Computed properties of La4Al3PtGe4 (C2)

La4Al3PtGe4 was built from LaNiGe (I41md; itself a constructed crystal) by replacing Ni by Al, then replacing 25% of the Al by Pt in an ordered pattern.

Structure relaxed by r2SCAN in a DFT program. Relaxed separately: the hybrid HSE06 and PBEsol.

Computing times, on virtual CPUs of a shared AMD EPYC server
Method | k-points | One run
r2SCAN | 6×6×6 | 4.2 min on 1 CPU
PBEsol | 6×6×6 | 2.4 min on 1 CPU
HSE06 | 6×6×6 | 1.9 min on 12 CPUs
One run is the wall time to compute the 12-atom cell from scratch, at fixed geometry with those k-points, plus any analysis of its bands, orbitals and charges, which differs between methods.

HSE06 tends to make a metal's bands too wide and its moments too large, so a GGA is often nearer to measurement. The density of states is a broadened average over interpolated bands, and can be 20% or more from the value at the Fermi level itself.

Formation energy (eV/atom): r2SCAN gives −0.901, HSE06 gives −0.933, PBEsol gives −0.820
Volume per atom (Å³): r2SCAN gives 23.62, HSE06 gives 23.46, PBEsol gives 22.89
Density of states within 0.4 eV of E_F (states/eV per atom): r2SCAN gives 0.42, HSE06 gives 0.35, PBEsol gives 0.48

It has no band gap in r2SCAN. It has none in HSE06 either.

At 0 K, r2SCAN finds no imaginary vibration at the zone centre. Its r2SCAN energy of mixing from LaAlGe and LaPtGe in the I41md structure is +6 meV/atom.

{"space_group": "C2 (No. 5)", "abc_angstrom": [6.165, 14.914, 6.165], "angles": [90, 90.59, 90], "sites": [["Pt", "2a", 0, 0.5833, 0], ["Al", "2b", 0, 0.0891, 0.5], ["Al", "4c", 0.2388, 0.335, 0.258], ["Ge", "2b", 0, 0.9222, 0.5], ["Ge", "2a", 0, 0.4178, 0], ["Ge", "4c", 0.2523, 0.1691, 0.2472], ["La", "2a", 0, 0.0044, 0], ["La", "2b", 0, 0.5071, 0.5], ["La", "4c", 0.2419, 0.7505, 0.2408]]}